Relaxed structures: MgS0.625Se0.125Te0.25/Zn0.0625Cd0.9375S on InP(001)

Each layer is strained to the substrate's lattice, and an alloy is one quasirandom cell.

A superlattice of the two layers (Cd22Mg24S41Se2Te5Zn2), relaxed in r2SCAN:
96
Lattice="8.3226 0 0 0 8.3226 0 0 0 34.7918" pbc="T T T"
Mg 0.144 4.165 0.733
Mg 4.013 4.167 0.67
Mg 4.174 8.317 0.875
Mg 8.311 8.32 0.913
S 2.097 4.172 2.205
S 2.093 8.315 2.213
Te 6.22 4.174 2.284
S 6.231 8.315 2.287
Mg 2.099 2.074 3.537
Mg 2.09 6.252 3.572
Mg 6.228 1.912 3.814
Mg 6.236 6.416 3.849
S 0.094 2.041 4.979
S 4.068 2.039 5.031
S 0.095 6.288 5.048
S 4.068 6.288 5.067
Mg 0.118 4.133 6.305
Mg 4.043 4.151 6.345
Mg 0.197 0.039 6.411
Mg 3.965 0.017 6.452
S 2.063 0.053 7.989
Te 6.259 0.066 7.974
Se 2.063 4.102 7.976
Te 6.259 4.099 7.964
Mg 1.981 6.309 9.308
Mg 2.088 1.998 9.54
Mg 6.367 6.237 9.629
Mg 6.239 2.089 9.853
S 0.096 2.046 11.06
S 4.074 2.042 11.09
Se 0.116 6.288 11.083
Te 4.072 6.269 11.088
Mg 0.225 4.093 12.43
Mg 0.039 0.083 12.581
Mg 3.963 3.984 12.585
Mg 4.137 0.167 12.699
S 2.051 0.053 14.024
S 6.279 0.051 13.967
Te 6.306 4.128 14.009
S 2.037 4.118 14.092
Mg 2.053 6.283 15.36
Mg 2.028 2.047 15.462
Mg 6.274 6.441 15.481
Mg 6.291 1.895 15.575
S 4.134 2.037 16.745
S 4.135 6.287 16.693
S 0.033 6.401 16.824
S 0.029 1.933 16.909
Cd 4.164 4.178 18.138
Cd 8.318 4.193 18.159
Zn 0.03 8.302 18.253
Cd 4.117 8.305 18.255
S 2.088 4.168 19.626
S 6.233 4.168 19.625
S 1.958 8.309 19.62
S 6.352 8.308 19.556
Cd 2.063 2.082 21.088
Cd 6.258 2.059 21.062
Cd 2.065 6.235 21.111
Cd 6.256 6.257 21.087
S 4.166 2.077 22.545
S 8.315 2.084 22.574
S 4.166 6.24 22.564
S 8.315 6.232 22.59
Cd 4.159 0.004 24.038
Cd 8.32 0.001 24.042
Cd 4.159 4.152 24.058
Cd 8.318 4.153 24.063
S 2.077 0.001 25.514
S 6.24 0 25.513
S 6.246 4.157 25.549
S 2.069 4.157 25.551
Cd 2.047 2.059 27.02
Cd 6.265 2.062 27.012
Cd 2.049 6.26 27.015
Cd 6.264 6.257 27.007
S 4.16 2.09 28.445
S 4.16 6.23 28.443
S 8.312 1.967 28.546
S 8.313 6.353 28.542
Cd 4.158 4.161 29.924
Cd 8.319 4.161 29.899
Cd 4.182 8.321 29.89
Zn 8.297 8.32 29.879
S 1.956 0.002 31.183
S 6.362 0 31.253
S 2.071 4.16 31.381
S 6.246 4.16 31.384
Cd 2.049 6.323 32.745
Cd 2.051 2.001 32.753
Cd 6.269 2.044 32.809
Cd 6.27 6.278 32.803
S 4.137 2.02 34.237
S 4.136 6.304 34.227
S 0.023 2.034 34.302
S 0.023 6.291 34.293
